Relaxed structures: R-3c LaAlO3(11-20) on F-43m InP(110)

2 cells of LaAlO3(11-20) on 3 of InP(110), with [2-201] along [1-1-2]; the film is strained by −4.4% and −4.7% in the plane and +2.7% along its normal. The learned potential PET-MAD placed the film on the substrate, for up to three pairs of terminations. DFT then relaxed up to 6 Å on each side of the interface, with the rest of the substrate held and the rest of the film rigid, and the same atoms of each slab alone.

The interface (28 Al, 33 In, 28 La, 84 O and 33 P atoms), relaxed in r2SCAN+rVV10:
206
Lattice="4.162 5.886 0 -8.3241 5.886 0 0 0 56" pbc="T T F"
P -2.083 4.235 7.242
P 2.079 4.235 7.242
P -2.083 10.121 7.242
In -4.165 5.468 7.903
In -0.003 5.468 7.903
In -4.165 11.354 7.903
In -2.078 2.93 9.463
In -6.24 8.816 9.463
In -2.078 8.816 9.463
P 0.002 1.466 9.562
P -4.16 7.352 9.562
P 0.002 7.352 9.562
P -2.08 4.383 11.596
P 2.082 4.383 11.596
P -2.08 10.269 11.596
In -4.16 5.865 11.656
In 0.002 5.865 11.656
In -4.16 11.752 11.656
P 0 1.472 13.703
In -2.081 2.943 13.703
In 2.081 2.943 13.703
P -4.162 7.357 13.703
P 0 7.357 13.703
In -2.081 8.829 13.703
In 0 0 15.784
P -6.243 4.414 15.784
P -2.081 4.415 15.784
P 2.081 4.415 15.784
In -4.162 5.886 15.784
In 0 5.886 15.784
P 0 1.472 17.864
In -2.081 2.943 17.864
In 2.081 2.943 17.864
P -4.162 7.357 17.864
P 0 7.357 17.864
In -2.081 8.829 17.864
In 0 0 19.945
P -6.243 4.414 19.945
P -2.081 4.415 19.945
P 2.081 4.415 19.945
In -4.162 5.886 19.945
In 0 5.886 19.945
P 0 1.472 22.027
In -2.081 2.943 22.027
In 2.081 2.943 22.027
P -4.162 7.357 22.027
P 0 7.357 22.027
In -2.081 8.829 22.027
P 2.074 4.419 24.048
In -0.026 0.018 24.113
In -4.161 5.844 24.08
In 0.015 5.894 24.1
P -2.115 10.293 24.121
P -2.049 4.396 24.183
In 1.958 2.927 26.081
P -4.245 7.372 26.126
P 0.082 7.478 26.094
In -2.085 8.741 26.156
P -0.016 1.39 26.266
In -1.974 3.03 26.392
In -4.255 5.632 27.926
In -4.138 11.22 27.949
P 1.906 4.39 28.078
In 0.007 6.076 28.168
P -2.033 9.916 28.395
P -2.031 4.535 28.507
O -0.067 7.689 29.843
O -4.152 6.184 30.019
O -4.387 11.051 30.128
O 0.163 2.991 30.157
La -2.137 7.013 30.895
O -4.263 8.526 30.936
La -4.209 4.01 31.009
La 2.011 4.044 31.016
O -0.007 5.48 30.964
Al -0.994 3.965 31.16
Al -3.299 10.05 31.222
La -0.059 1.158 31.344
O -2.177 2.555 31.303
O -6.277 5.568 31.323
Al -5.131 6.978 31.309
Al 0.862 7.022 31.278
O -2.173 4.963 32.264
O -2.128 9.056 32.287
O 2.011 6.14 32.448
O -6.297 7.883 32.451
O -0.11 7.585 32.648
O -4.194 6.453 32.708
O -4.18 10.55 32.745
O -0.133 3.467 32.757
O -4.223 4.062 33.656
O -0.059 1.121 33.829
La -2.16 2.587 33.923
La -6.285 5.543 33.926
Al -3.18 5.536 33.885
Al -1.104 8.477 33.885
Al 0.967 2.611 33.968
La -0.07 5.53 33.959
Al 3.065 5.524 33.961
La -4.218 8.489 33.98
O 2.015 4.067 34.14
O -2.136 7.004 34.133
O -2.166 4.664 35.209
O -2.116 9.346 35.215
O 2.032 6.39 35.258
O -6.314 7.627 35.258
O -0.081 3.203 35.406
O -4.245 6.122 35.375
O -0.033 7.89 35.361
O -4.204 10.809 35.399
O -0.062 5.536 36.507
O -4.224 8.479 36.507
La -0.061 1.122 36.722
La -4.223 4.065 36.722
Al -1.103 4.065 36.691
La 2.02 4.065 36.662
Al -5.265 7.008 36.691
La -2.142 7.008 36.662
Al 0.978 7.008 36.691
Al -3.184 9.951 36.691
O -2.143 2.593 36.875
O -6.305 5.536 36.875
O -2.098 4.909 38.034
O 1.972 6.166 38.037
O -6.261 7.852 38.034
O -2.19 9.109 38.037
O -0.018 3.439 38.096
O -4.18 6.383 38.096
O -0.108 7.636 38.092
O -4.27 10.579 38.092
O -0.062 1.122 39.254
O -4.224 4.065 39.254
La -2.142 2.594 39.41
Al 0.978 2.593 39.438
La -6.304 5.537 39.41
Al -3.184 5.536 39.438
Al 3.059 5.536 39.438
Al -1.103 8.479 39.438
La -0.061 5.536 39.47
La -4.223 8.479 39.47
O 2.019 4.064 39.622
O -2.143 7.007 39.622
O -0.108 3.221 40.84
O -2.19 4.695 40.785
O -4.27 6.164 40.84
O 2.063 6.38 40.781
O -6.352 7.638 40.785
O -0.018 7.854 40.843
O -2.098 9.323 40.781
O -4.18 10.797 40.843
O -0.062 5.536 42.001
O -4.224 8.479 42.001
La -0.061 1.122 42.217
La -4.223 4.065 42.217
Al -1.103 4.065 42.186
La 2.02 4.065 42.157
Al -5.265 7.008 42.186
La -2.142 7.008 42.157
Al 0.978 7.008 42.186
Al -3.184 9.951 42.186
O -2.143 2.593 42.37
O -6.305 5.536 42.37
O -2.134 4.929 43.477
O 2.007 6.144 43.479
O -6.296 7.872 43.477
O -2.155 9.087 43.479
O -0.052 3.45 43.627
O -4.214 6.393 43.627
O -0.073 7.626 43.625
O -4.235 10.569 43.625
O -0.065 1.124 44.761
O -4.227 4.067 44.761
La -2.142 2.595 44.869
Al 0.975 2.597 44.94
La -6.304 5.538 44.869
Al -3.187 5.54 44.94
La -0.061 5.537 44.945
Al 3.061 5.535 44.94
La -4.223 8.48 44.945
Al -1.101 8.478 44.94
O 2.019 4.065 45.092
O -2.143 7.008 45.092
O -2.12 4.667 46.125
O 1.991 6.406 46.124
O -6.282 7.61 46.125
O -2.171 9.349 46.124
O -0.063 3.223 46.492
O -4.225 6.166 46.492
O -0.063 7.856 46.494
O -4.225 10.799 46.494
Al -1.276 4.157 47.617
Al 1.149 6.92 47.616
Al -5.439 7.1 47.617
Al -3.013 9.863 47.616
La 2.018 4.068 47.706
O -0.065 5.539 47.69
La -2.144 7.011 47.706
O -4.227 8.482 47.69
La -0.062 1.124 47.853
La -4.224 4.067 47.853
O -2.142 2.594 47.952
O -6.304 5.537 47.952
O -2.383 5.032 48.789
O 2.256 6.043 48.787
O -6.545 7.975 48.789
O -1.906 8.986 48.787

The strained slab of R-3c LaAlO3(11-20) alone (28 Al, 28 La and 84 O atoms), relaxed in r2SCAN+rVV10:
140
Lattice="4.162 5.886 0 -8.3241 5.886 0 0 0 32" pbc="T T F"
O 0.175 3.101 6.64
O -3.987 6.044 6.64
O -0.301 7.978 6.64
O -4.463 10.921 6.64
O -0.063 5.539 7.482
O -4.225 8.482 7.482
La 2.018 4.068 7.565
La -2.144 7.011 7.565
La -0.063 1.125 7.71
O -2.144 2.596 7.745
La -4.225 4.068 7.71
O -6.306 5.539 7.745
Al -0.928 3.975 7.804
Al -5.09 6.918 7.804
Al 0.802 7.104 7.804
Al -3.36 10.047 7.804
O -2.141 4.914 8.922
O 2.015 6.165 8.923
O -6.303 7.856 8.922
O -2.147 9.108 8.923
O -0.086 3.469 9.301
O -4.248 6.412 9.301
O -0.04 7.61 9.301
O -4.202 10.553 9.301
O -0.063 1.125 10.318
O -4.225 4.068 10.318
La -2.144 2.596 10.475
Al 0.975 2.594 10.492
La -6.306 5.539 10.475
Al -3.187 5.537 10.492
La -0.063 5.539 10.537
Al 3.06 5.541 10.491
La -4.225 8.482 10.537
Al -1.102 8.484 10.491
O 2.018 4.068 10.67
O -2.144 7.011 10.67
O -2.155 4.679 11.796
O 2.029 6.399 11.797
O -6.317 7.622 11.796
O -2.133 9.342 11.797
O -0.077 3.197 11.956
O -4.239 6.14 11.956
O -0.049 7.881 11.954
O -4.211 10.825 11.954
O -0.064 5.54 13.068
O -4.226 8.482 13.068
La 2.018 4.068 13.224
La -2.144 7.011 13.224
La -0.063 1.125 13.284
La -4.225 4.068 13.284
Al -1.104 4.068 13.253
Al -5.267 7.011 13.253
Al 0.977 7.011 13.253
Al -3.185 9.954 13.253
O -2.144 2.596 13.437
O -6.306 5.539 13.437
O -2.1 4.912 14.596
O 1.971 6.169 14.599
O -6.262 7.855 14.596
O -2.191 9.112 14.599
O -0.019 3.443 14.658
O -4.181 6.386 14.658
O -0.11 7.639 14.654
O -4.272 10.582 14.654
O -0.064 1.125 15.816
O -4.226 4.068 15.816
La -2.144 2.597 15.971
Al 0.976 2.596 16
La -6.306 5.54 15.971
Al -3.185 5.54 16
La -0.063 5.539 16.031
Al 3.058 5.539 16
La -4.225 8.482 16.031
Al -1.104 8.482 16
O 2.018 4.067 16.184
O -2.144 7.01 16.184
O -2.191 4.698 17.346
O 2.062 6.383 17.343
O -6.353 7.641 17.346
O -2.1 9.326 17.343
O -0.11 3.224 17.401
O -4.272 6.167 17.401
O -0.019 7.857 17.405
O -4.181 10.8 17.405
O -0.064 5.54 18.563
O -4.226 8.482 18.563
Al -1.104 4.068 18.747
La 2.018 4.068 18.718
Al -5.267 7.011 18.747
La -2.144 7.011 18.718
Al 0.977 7.011 18.747
Al -3.185 9.954 18.747
La -0.063 1.125 18.779
La -4.225 4.068 18.779
O -2.144 2.596 18.931
O -6.306 5.539 18.931
O -2.136 4.932 20.039
O 2.006 6.147 20.04
O -6.298 7.875 20.039
O -2.156 9.09 20.04
O -0.054 3.454 20.189
O -4.216 6.396 20.189
O -0.075 7.629 20.187
O -4.237 10.572 20.187
O -0.067 1.127 21.323
O -4.229 4.07 21.323
La -2.144 2.598 21.431
La -6.306 5.541 21.431
Al 0.973 2.6 21.502
Al -3.189 5.543 21.502
La -0.063 5.541 21.506
Al 3.059 5.538 21.502
La -4.225 8.484 21.506
Al -1.103 8.481 21.502
O 2.017 4.068 21.654
O -2.145 7.011 21.654
O -2.121 4.67 22.687
O 1.989 6.409 22.686
O -6.283 7.613 22.687
O -2.172 9.352 22.686
O -0.064 3.226 23.054
O -4.226 6.169 23.054
O -0.064 7.859 23.056
O -4.227 10.802 23.056
Al -1.278 4.16 24.178
Al 1.147 6.923 24.178
Al -5.44 7.103 24.178
Al -3.015 9.866 24.178
La 2.016 4.071 24.268
O -0.066 5.542 24.251
La -2.146 7.014 24.268
O -4.229 8.485 24.251
La -0.064 1.127 24.414
La -4.226 4.07 24.414
O -2.144 2.597 24.514
O -6.306 5.54 24.514
O 2.255 6.046 25.349
O -1.907 8.989 25.349
O -2.384 5.035 25.351
O -6.546 7.978 25.351

The interface (28 Al, 33 In, 28 La, 84 O and 33 P atoms), relaxed in r2SCAN+rVV10:
206
Lattice="4.162 5.886 0 -8.3241 5.886 0 0 0 56" pbc="T T F"
P -2.083 4.235 7.24
P 2.079 4.235 7.24
P -2.083 10.121 7.24
In -4.165 5.468 7.901
In -0.003 5.468 7.901
In -4.165 11.354 7.901
In -2.078 2.93 9.461
In -6.24 8.816 9.461
In -2.078 8.816 9.461
P 0.002 1.466 9.561
P -4.16 7.352 9.561
P 0.002 7.352 9.561
P -2.08 4.383 11.594
P 2.082 4.383 11.594
P -2.08 10.269 11.594
In -4.16 5.865 11.654
In 0.002 5.865 11.654
In -4.16 11.752 11.654
P 0 1.472 13.7
In -2.081 2.943 13.7
In 2.081 2.943 13.7
P -4.162 7.357 13.7
P 0 7.357 13.7
In -2.081 8.829 13.7
In 0 0 15.782
P -6.243 4.414 15.782
P -2.081 4.415 15.782
P 2.081 4.415 15.782
In -4.162 5.886 15.782
In 0 5.886 15.782
P 0 1.472 17.863
In -2.081 2.943 17.863
In 2.081 2.943 17.863
P -4.162 7.357 17.863
P 0 7.357 17.863
In -2.081 8.829 17.863
In 0 0 19.944
P -6.243 4.414 19.944
P -2.081 4.415 19.944
P 2.081 4.415 19.944
In -4.162 5.886 19.944
In 0 5.886 19.944
P 0 1.472 22.025
In -2.081 2.943 22.025
In 2.081 2.943 22.025
P -4.162 7.357 22.025
P 0 7.357 22.025
In -2.081 8.829 22.025
P -2.089 4.418 24.047
P 2.045 4.406 24.12
In -4.147 5.893 24.098
In -0.027 5.904 24.11
In -4.164 11.73 24.078
P -6.212 4.397 24.181
P -0.085 1.483 26.126
In -2.206 2.925 26.079
P -4.083 7.478 26.093
In -6.251 8.739 26.154
P -0.018 7.275 26.263
In -1.976 8.913 26.388
In 0.021 5.332 27.946
In -4.258 11.511 27.923
P -2.26 4.388 28.076
In -4.16 6.072 28.165
P 2.123 4.026 28.395
P -6.196 4.53 28.506
O -4.234 7.682 29.84
O 0.007 0.287 30.015
O -0.23 5.159 30.124
O -3.999 2.977 30.151
O -0.106 2.631 30.927
La -6.303 7.003 30.898
La -2.154 4.034 31.014
O -4.17 5.47 30.955
La -4.213 9.886 31.009
Al -5.156 3.953 31.154
Al 0.857 4.154 31.218
Al -0.972 1.081 31.305
O 2.044 5.558 31.323
Al -3.305 7.013 31.274
La -0.062 7.034 31.343
O -2.179 8.43 31.302
O 2.021 3.163 32.296
O -6.329 4.949 32.273
O -2.131 1.983 32.46
O -2.161 6.134 32.458
O -4.286 7.574 32.634
O -0.024 0.558 32.693
O -4.288 3.457 32.742
O -0.032 4.653 32.732
O -4.226 9.938 33.648
O -0.061 6.996 33.825
Al -7.35 5.529 33.884
La 2.034 5.532 33.926
Al -5.264 8.464 33.884
La -2.161 8.464 33.922
Al -3.202 2.604 33.966
La -0.058 2.593 33.976
La -4.236 5.519 33.955
Al -1.096 5.511 33.959
O -2.15 4.057 34.143
O -6.301 6.994 34.136
O 2.062 3.438 35.239
O -6.352 4.666 35.235
O -0.109 0.235 35.344
O -2.175 1.744 35.283
O -2.113 6.367 35.283
O -4.176 7.87 35.331
O -4.27 3.203 35.376
O -0.022 4.903 35.371
O -0.065 2.583 36.504
O -4.227 5.526 36.504
Al -1.105 1.111 36.689
Al -5.267 4.054 36.689
La -2.146 4.055 36.66
Al 0.976 4.054 36.689
La -6.308 6.998 36.66
Al -3.186 6.997 36.689
La -0.065 6.998 36.72
La -4.227 9.941 36.72
O 2.016 5.526 36.873
O -2.146 8.469 36.873
O 0.022 0.454 38.032
O -4.14 3.397 38.032
O -0.149 4.711 38.035
O -4.311 7.654 38.035
O -2.057 1.926 38.094
O 1.93 3.239 38.09
O -6.219 4.869 38.094
O -2.232 6.182 38.09
O -0.065 6.997 39.252
O -4.227 9.94 39.252
Al -3.186 2.583 39.436
Al -7.348 5.526 39.436
Al -1.105 5.525 39.436
La 2.016 5.527 39.407
Al -5.267 8.468 39.436
La -2.146 8.47 39.407
La -0.065 2.583 39.467
La -4.227 5.527 39.467
O -2.146 4.054 39.62
O -6.308 6.997 39.62
O -0.149 0.296 40.782
O -2.232 1.767 40.837
O -4.311 3.239 40.782
O 2.105 3.397 40.841
O -6.394 4.71 40.837
O 0.022 4.868 40.779
O -2.057 6.34 40.841
O -4.14 7.811 40.779
O -0.065 2.583 41.999
O -4.227 5.526 41.999
Al -1.105 1.111 42.183
Al -5.267 4.054 42.183
La -2.146 4.055 42.155
Al 0.976 4.054 42.183
La -6.308 6.998 42.155
Al -3.186 6.997 42.183
La -0.065 6.998 42.215
La -4.227 9.941 42.215
O 2.016 5.526 42.367
O -2.146 8.469 42.367
O -2.112 1.967 43.503
O 1.984 3.198 43.501
O -6.274 4.91 43.503
O -2.178 6.141 43.501
O -0.035 0.481 43.598
O -4.197 3.425 43.598
O -0.093 4.684 43.599
O -4.255 7.627 43.599
O -0.064 6.997 44.753
O -4.226 9.94 44.753
Al -3.184 2.581 44.937
La -0.064 2.584 44.943
Al -7.346 5.524 44.937
La -4.226 5.527 44.943
Al -1.106 5.526 44.938
La 2.017 5.527 44.867
Al -5.268 8.469 44.938
La -2.146 8.47 44.867
O -2.144 4.053 45.093
O -6.306 6.996 45.093
O -2.129 1.71 46.133
O 2 3.453 46.132
O -6.291 4.653 46.133
O -2.162 6.396 46.132
O -0.07 0.271 46.481
O -4.232 3.214 46.481
O -0.056 4.897 46.482
O -4.218 7.84 46.482
Al -1.278 1.201 47.617
Al 1.152 3.964 47.618
Al -5.44 4.144 47.617
Al -3.01 6.907 47.618
O -0.065 2.584 47.688
La -2.145 4.055 47.702
O -4.227 5.527 47.688
La -6.308 6.998 47.702
La -0.063 6.997 47.849
La -4.225 9.941 47.849
O 2.019 5.525 47.96
O -2.143 8.468 47.96
O -2.387 2.081 48.787
O -6.549 5.024 48.787
O -1.904 6.026 48.788
O -6.066 8.969 48.788

The strained slab of R-3c LaAlO3(11-20) alone (28 Al, 28 La and 84 O atoms), relaxed in r2SCAN+rVV10:
140
Lattice="4.162 5.886 0 -8.3241 5.886 0 0 0 32" pbc="T T F"
O -3.989 3.083 6.638
O -0.309 5.024 6.638
O -8.151 6.026 6.638
O -4.471 7.967 6.638
O -0.068 2.582 7.475
O -4.23 5.525 7.474
La -2.149 4.053 7.567
La -6.311 6.996 7.567
O 2.013 5.525 7.745
La -0.068 6.997 7.713
O -2.149 8.468 7.745
La -4.23 9.94 7.713
Al -0.93 1.017 7.801
Al -5.092 3.96 7.801
Al 0.794 4.147 7.801
Al -3.367 7.09 7.801
O -2.138 1.954 8.933
O 2.003 3.21 8.933
O -6.3 4.897 8.933
O -2.159 6.153 8.934
O -0.082 0.512 9.291
O -4.244 3.455 9.291
O -0.054 4.651 9.291
O -4.216 7.594 9.291
O -0.068 6.996 10.314
O -4.23 9.939 10.314
Al -3.196 2.583 10.493
La -0.068 2.582 10.536
Al -7.358 5.526 10.493
La -4.23 5.525 10.536
Al -1.102 5.524 10.493
La 2.013 5.525 10.477
Al -5.264 8.467 10.493
La -2.149 8.468 10.477
O -2.15 4.053 10.677
O -6.311 6.997 10.677
O -2.18 1.735 11.824
O 2.043 3.43 11.823
O -6.342 4.678 11.824
O -2.119 6.373 11.823
O -0.105 0.249 11.928
O -4.267 3.192 11.928
O -0.032 4.915 11.929
O -4.194 7.858 11.929
O -0.068 2.582 13.069
O -4.23 5.525 13.069
La -2.149 4.055 13.225
La -6.311 6.998 13.225
Al -1.109 1.11 13.254
Al -5.271 4.053 13.254
Al 0.972 4.053 13.254
Al -3.19 6.996 13.254
La -0.068 6.997 13.285
La -4.231 9.94 13.285
O 2.012 5.525 13.438
O -2.15 8.468 13.438
O 0.019 0.453 14.597
O -4.143 3.396 14.597
O -0.153 4.71 14.6
O -4.315 7.653 14.6
O -2.06 1.925 14.659
O 1.926 3.238 14.655
O -6.222 4.868 14.659
O -2.235 6.181 14.655
O -0.068 6.996 15.817
O -4.23 9.939 15.817
Al -3.19 2.582 16.001
La -0.068 2.583 16.032
Al -7.352 5.525 16.001
La -4.231 5.526 16.032
Al -1.109 5.525 16.001
La 2.013 5.526 15.972
Al -5.271 8.468 16.001
La -2.149 8.469 15.972
O -2.15 4.054 16.185
O -6.312 6.997 16.185
O -0.153 0.296 17.347
O -4.315 3.239 17.347
O 0.019 4.867 17.344
O -4.143 7.81 17.344
O -2.235 1.767 17.402
O 2.102 3.397 17.406
O -6.397 4.71 17.402
O -2.06 6.34 17.406
O -0.068 2.582 18.564
O -4.23 5.525 18.564
Al -1.109 1.11 18.748
Al -5.271 4.053 18.748
La -2.149 4.055 18.72
Al 0.972 4.053 18.748
La -6.311 6.998 18.72
Al -3.19 6.996 18.748
La -0.068 6.997 18.78
La -4.231 9.94 18.78
O 2.012 5.525 18.932
O -2.15 8.468 18.932
O -2.115 1.966 20.068
O 1.98 3.197 20.066
O -6.277 4.909 20.068
O -2.182 6.14 20.066
O -0.038 0.481 20.163
O -4.2 3.424 20.163
O -0.096 4.683 20.164
O -4.258 7.626 20.164
O -0.067 6.996 21.318
O -4.23 9.939 21.318
La 2.013 5.526 21.432
La -2.149 8.469 21.432
Al -3.187 2.581 21.502
La -0.067 2.583 21.508
Al -7.349 5.524 21.502
La -4.229 5.526 21.508
Al -1.109 5.525 21.503
Al -5.271 8.468 21.503
O -2.147 4.052 21.658
O -6.309 6.995 21.658
O -2.133 1.709 22.698
O 1.997 3.452 22.697
O -6.295 4.652 22.698
O -2.165 6.395 22.697
O -0.073 0.27 23.046
O -4.235 3.213 23.046
O -0.06 4.896 23.047
O -4.222 7.839 23.047
Al -1.281 1.2 24.182
Al 1.149 3.963 24.183
Al -5.443 4.144 24.182
Al -3.013 6.906 24.183
O -0.068 2.583 24.253
La -2.149 4.054 24.267
O -4.23 5.526 24.253
La -6.311 6.997 24.267
La -0.066 6.997 24.414
La -4.229 9.94 24.414
O 2.016 5.524 24.525
O -2.146 8.467 24.525
O -2.39 2.08 25.352
O -6.552 5.023 25.352
O -1.907 6.025 25.353
O -6.069 8.968 25.353

The interface (28 Al, 33 In, 28 La, 84 O and 33 P atoms), relaxed in r2SCAN+rVV10:
206
Lattice="4.162 5.886 0 -8.3241 5.886 0 0 0 56" pbc="T T F"
P -2.083 4.235 7.153
P 2.079 4.235 7.153
P -2.083 10.121 7.153
In -4.165 5.468 7.814
In -0.003 5.468 7.814
In -4.165 11.354 7.814
In -2.078 2.93 9.374
In -6.24 8.816 9.374
In -2.078 8.816 9.374
P 0.002 1.466 9.474
P -4.16 7.352 9.474
P 0.002 7.352 9.474
P -2.08 4.383 11.508
P 2.082 4.383 11.508
P -2.08 10.269 11.508
In -4.16 5.865 11.568
In 0.002 5.865 11.568
In -4.16 11.752 11.568
P 0 1.472 13.614
In -2.081 2.943 13.614
In 2.081 2.943 13.614
P -4.162 7.357 13.614
P 0 7.357 13.614
In -2.081 8.829 13.614
In 0 0 15.695
P -6.243 4.414 15.695
P -2.081 4.415 15.695
P 2.081 4.415 15.695
In -4.162 5.886 15.695
In 0 5.886 15.695
P 0 1.472 17.776
In -2.081 2.943 17.776
In 2.081 2.943 17.776
P -4.162 7.357 17.776
P 0 7.357 17.776
In -2.081 8.829 17.776
In 0 0 19.857
P -6.243 4.414 19.857
P -2.081 4.415 19.857
P 2.081 4.415 19.857
In -4.162 5.886 19.857
In 0 5.886 19.857
P 0 1.472 21.938
In -2.081 2.943 21.938
In 2.081 2.943 21.938
P -4.162 7.357 21.938
P 0 7.357 21.938
In -2.081 8.829 21.938
P -2.085 4.422 24.003
P 2.068 4.444 23.953
In -4.154 5.884 24.029
In -0.029 5.933 24.039
In -4.13 11.707 23.956
P -2.056 10.242 24.116
P 0.02 1.554 25.892
In -6.136 8.725 25.908
In -2.085 2.908 26.045
P -4.075 7.274 26.177
P -0.068 7.419 26.178
In -2.167 8.965 26.4
In 0.109 5.391 27.689
P 2.249 4.226 27.932
In 4.002 5.958 27.871
In -4.044 5.568 28.112
P -1.952 4.09 28.274
P -6.424 4.641 28.516
O 3.28 6.175 30.011
O -3.252 6.033 30.053
O -0.704 8.784 30.215
O 1.17 2.835 30.279
O 0.832 5.44 30.819
La -5.242 9.782 30.84
O -3.303 8.373 30.973
La -1.162 6.795 31.097
La -3.169 3.884 31.26
Al 2.091 6.727 31.305
La -7.349 6.769 31.313
Al -2.03 9.645 31.25
O -1.211 2.48 31.389
Al 0.086 3.803 31.353
O -5.327 5.387 31.406
Al -4.142 6.807 31.401
O -1.02 4.75 32.546
O 0.879 7.422 32.544
O -5.235 7.695 32.543
O 2.958 5.927 32.644
O -3.261 10.378 32.573
O -3.117 6.21 32.726
O -1.22 8.914 32.728
O 1.003 3.302 32.805
O -3.164 3.857 33.793
O -7.354 6.808 33.81
La -1.095 2.393 34.017
La -5.271 5.318 34.019
Al -2.122 5.335 34.02
Al -6.291 8.287 34.016
La -3.189 8.309 34.049
Al -0.06 8.27 34.001
Al -4.225 11.199 33.987
La 0.984 5.347 34.076
O -1.076 6.791 34.251
O -5.237 9.734 34.28
O -1.142 4.467 35.357
O -3.223 5.943 35.433
O 3.131 6.176 35.381
O -5.311 7.404 35.353
O 1.06 7.652 35.391
O -1.018 9.117 35.403
O -3.098 10.594 35.392
O 0.943 2.999 35.457
O 0.983 5.334 36.595
O -3.179 8.277 36.595
La -3.178 3.862 36.81
Al -0.057 3.862 36.779
La -7.34 6.805 36.81
Al -4.219 6.805 36.779
La -1.096 6.806 36.75
Al 2.024 6.805 36.779
La -5.259 9.749 36.75
Al -2.138 9.748 36.779
O -1.097 2.39 36.963
O -5.259 5.333 36.963
O -1.053 4.706 38.122
O 3.018 5.963 38.125
O -5.215 7.649 38.122
O -1.144 8.906 38.125
O 1.028 3.237 38.184
O -3.134 6.18 38.184
O 0.937 7.433 38.18
O -3.225 10.376 38.18
O -3.179 3.862 39.342
O -7.341 6.805 39.342
La -1.096 2.391 39.498
La -5.259 5.334 39.498
Al -2.138 5.334 39.526
Al -6.3 8.277 39.526
Al -0.057 8.277 39.526
Al -4.219 11.22 39.526
La 0.984 5.334 39.558
La -3.178 8.277 39.558
O -1.097 6.805 39.71
O -5.259 9.748 39.71
O 0.937 3.019 40.928
O -1.144 4.492 40.873
O -3.225 5.962 40.928
O 3.109 6.178 40.869
O -5.306 7.435 40.873
O 1.028 7.651 40.931
O -1.053 9.121 40.869
O -3.134 10.594 40.931
O 0.983 5.334 42.089
O -3.179 8.277 42.089
La -1.096 6.806 42.245
La -5.259 9.749 42.245
La -3.178 3.862 42.305
Al -0.057 3.862 42.274
La -7.34 6.805 42.305
Al -4.219 6.805 42.274
Al 2.024 6.805 42.274
Al -2.138 9.748 42.274
O -1.097 2.39 42.458
O -5.259 5.333 42.458
O 1.053 3.216 43.635
O -1.028 4.693 43.645
O 3.028 5.962 43.605
O -3.109 6.159 43.635
O -5.19 7.636 43.645
O -1.134 8.905 43.605
O 0.937 7.426 43.674
O -3.225 10.37 43.674
O -3.159 3.849 44.828
O -7.321 6.792 44.828
La -1.105 2.401 44.949
La -5.267 5.343 44.949
Al -2.134 5.327 45.034
La 0.978 5.337 45.022
Al -6.296 8.27 45.034
La -3.184 8.28 45.022
Al -0.046 8.273 45.035
Al -4.208 11.216 45.035
O -1.102 6.809 45.194
O -5.264 9.752 45.194
O 0.878 3.061 46.301
O -3.284 6.004 46.301
O 3.075 6.194 46.286
O -1.087 9.137 46.286
O -1.156 4.523 46.463
O -5.318 7.466 46.463
O 1.026 7.634 46.48
O -3.136 10.577 46.48
Al 0.029 3.763 47.72
Al -4.133 6.706 47.72
Al 2.146 6.763 47.716
Al -2.016 9.706 47.716
La -1.136 6.835 47.785
La -5.298 9.778 47.785
O 0.839 5.437 47.857
O -3.323 8.38 47.857
La -3.206 3.888 47.955
La -7.368 6.831 47.955
O -1.261 2.51 48.138
O -5.423 5.454 48.138
O 1.238 3.001 48.874
O -2.924 5.944 48.874
O 3.269 5.875 48.864
O -0.893 8.818 48.864
